Relaxed point defects in CuP10 (P-1)

Each is one defect in a periodic cell, named by the atoms that it adds and removes. Nearby atoms may have rearranged, and its site needn't be the most stable one. Unless it was free, the lattice is the bulk crystal's, which may come from another functional.

P in place of one Cu atom (Cu7P81, charge -1, atomic moments summing to 0.5 μB), loosely relaxed in r2SCAN+rVV10:
88
Lattice="-5.7464 11.5132 -0.2522 0.0907 -6.8678 11.1085 8.4814 11.304 -0.3186" pbc="T T T"
P 2.822 12.908 -0.202
P 5.084 13.13 -0.141
P 0.426 17.872 -0.145
P -0.751 6.507 0.148
P 1.985 19.423 0.383
P 4.389 7.644 0.501
P -2.653 7.685 0.452
P 0.65 8.138 0.754
P -1.618 13.531 1.791
P 2.295 13.484 1.888
P 0.353 16.776 1.868
P 0.836 1.933 1.978
P 5.453 13.643 1.972
P 2.449 3.393 2.181
P -0.783 5.405 2.153
Cu 0.325 14.539 2.371
P -2.374 8.313 2.526
P 3.795 14.915 2.483
P 4.813 8.28 2.558
P 2.817 11.419 2.615
P -4.366 11.467 2.599
P -2.102 11.541 2.644
Cu -0.948 3.179 2.672
P 7.098 8.438 2.664
P 5.075 11.546 2.665
P -0.117 8.619 2.753
P 1.975 17.897 2.939
P -2.653 6.209 3.053
P 4.31 6.185 3.093
P 0.733 6.592 3.286
P 2.408 4.431 3.944
P 0.278 14.591 4.661
P 2.269 11.567 4.783
P 5.5 11.693 4.843
P -1.66 11.801 4.82
Cu 3.836 14.873 4.767
P 0.911 0.197 5.033
P -0.89 3.208 4.962
P 4.846 6.264 5.231
P -2.214 6.374 5.183
P -4.313 9.585 5.249
P 7.104 6.371 5.291
P 2.834 9.459 5.267
P 0.035 6.54 5.38
P 5.088 9.59 5.394
P -2.074 9.701 5.376
Cu 0.352 12.501 5.517
P 1.898 15.773 5.508
P -2.618 4.277 5.734
P 3.824 12.793 5.657
Cu -0.986 1.124 5.823
P 2.455 1.495 5.807
P 4.359 4.177 5.824
P 0.63 4.463 5.927
P 2.186 9.388 7.359
P 5.561 9.715 7.531
P -1.592 9.829 7.505
P 0.79 -1.971 7.593
P 1.49 15.927 7.704
P -4.256 7.503 7.807
P 0.373 12.47 7.81
P -2.292 4.434 7.937
P 2.921 7.368 7.882
Cu 3.833 12.771 7.923
P 4.996 4.364 7.969
P -0.066 4.61 8.049
P -1.965 7.734 7.98
P -0.957 1.097 8.111
Cu 2.457 1.44 8.113
P 5.216 7.626 8.059
P 1.919 13.853 8.421
P 3.731 10.563 8.459
P 4.51 2.277 8.615
P 2.344 -0.814 8.689
P -2.626 2.347 8.652
P 0.533 2.543 8.714
P 2.206 7.85 9.903
P 0.8 -3.62 10.102
P -1.62 8.243 10.078
P 5.526 8.251 10.137
P 3.666 9.456 10.475
P 2.289 -2.041 10.739
P 4.898 2.735 10.736
P -4.278 6.004 10.748
P -2.224 2.826 10.768
P 7.161 2.889 10.771
P 0.035 3.059 10.822
P -1.983 6.195 10.787
